Relaxed crystal structures

NiFeOF3 (P-421m), relaxed in r2SCAN+U:
{"group": "P-42_1m", "cell": {"a": 4.637, "c": 12.378}, "sites": [["Ni", "2c", 0, 0.5, 0.1871], ["Ni", "2c", 0, 0.5, 0.4401], ["Fe", "2c", 0, 0.5, 0.7013], ["Fe", "2c", 0, 0.5, 0.9232], ["O", "4e", 0.3008, 0.8008, 0.1877], ["F", "4e", 0.3062, 0.8062, 0.4345], ["F", "4e", 0.302, 0.802, 0.6818], ["F", "4e", 0.3044, 0.8044, 0.9448]]}

Ni2FeOF5 (P-421m), relaxed in r2SCAN+U:
{"group": "P-42_1m", "cell": {"a": 4.647, "c": 18.513}, "sites": [["Ni", "2c", 0, 0.5, 0.1247], ["Ni", "2c", 0, 0.5, 0.293], ["Ni", "2c", 0, 0.5, 0.4589], ["Ni", "2c", 0, 0.5, 0.6256], ["Fe", "2c", 0, 0.5, 0.8003], ["Fe", "2c", 0, 0.5, 0.9487], ["O", "4e", 0.3009, 0.8009, 0.1254], ["F", "4e", 0.3057, 0.8057, 0.2905], ["F", "4e", 0.3033, 0.8033, 0.458], ["F", "4e", 0.303, 0.803, 0.6243], ["F", "4e", 0.3017, 0.8017, 0.788], ["F", "4e", 0.3043, 0.8043, 0.9632]]}

Ni2CoF6 (P42/mnm), relaxed in r2SCAN+U:
{"group": "P4_2/mnm", "cell": {"a": 4.669, "c": 9.361}, "sites": [["Co", "2a", 0, 0, 0], ["Ni", "4e", 0, 0, 0.3331], ["F", "4f", 0.3058, 0.3058, 0], ["F", "8j", 0.3029, 0.3029, 0.3308]]}

Ni5TiO2F10 (P-421m), relaxed in r2SCAN+U:
{"group": "P-42_1m", "cell": {"a": 4.625, "c": 18.57}, "sites": [["Ni", "2c", 0, 0.5, 0.1323], ["Ni", "2c", 0, 0.5, 0.2849], ["Ni", "2c", 0, 0.5, 0.4563], ["Ni", "2c", 0, 0.5, 0.6225], ["Ti", "2c", 0, 0.5, 0.792], ["Ni", "2c", 0, 0.5, 0.9621], ["F", "4e", 0.3084, 0.8084, 0.1249], ["F", "4e", 0.3083, 0.8083, 0.2911], ["F", "4e", 0.3038, 0.8038, 0.4593], ["F", "4e", 0.3037, 0.8037, 0.6266], ["O", "4e", 0.2826, 0.7826, 0.7916], ["F", "4e", 0.3034, 0.8034, 0.9564]]}

Ni2FeF6 (P42/mnm), relaxed in r2SCAN+U:
{"group": "P4_2/mnm", "cell": {"a": 4.679, "c": 9.462}, "sites": [["Fe", "2a", 0, 0, 0], ["Ni", "4e", 0, 0, 0.3327], ["F", "4f", 0.3062, 0.3062, 0], ["F", "8j", 0.3009, 0.3009, 0.3282]]}

Ni2FeOF5 (Pmn21), relaxed in r2SCAN+U:
{"group": "Pmn2_1", "cell": {"a": 3.062, "b": 13.945, "c": 4.675}, "sites": [["Fe", "2a", 0, 0.9309, 0], ["Ni", "2a", 0, 0.2492, 0.0127], ["Ni", "2a", 0, 0.5836, 0.0127], ["O", "2a", 0, 0.0178, 0.3062], ["F", "2a", 0, 0.3505, 0.3153], ["F", "2a", 0, 0.6847, 0.3166], ["F", "2a", 0, 0.15, 0.6998], ["F", "2a", 0, 0.4824, 0.71], ["F", "2a", 0, 0.8155, 0.716]]}

Ni2FeOF5 (Pca21), relaxed in r2SCAN+U:
{"group": "Pca2_1", "cell": {"a": 5.639, "b": 13.7, "c": 5.085}, "sites": [["Fe", "4a", 0.9037, 0.9304, 0.25], ["Ni", "4a", 0.8989, 0.2497, 0.2514], ["Ni", "4a", 0.8978, 0.5835, 0.2519], ["O", "4a", 0.1307, 0.0085, 0.413], ["F", "4a", 0.1347, 0.3383, 0.4189], ["F", "4a", 0.1372, 0.6712, 0.4212], ["F", "4a", 0.1261, 0.8269, 0.092], ["F", "4a", 0.1343, 0.1635, 0.069], ["F", "4a", 0.1342, 0.4949, 0.0842]]}
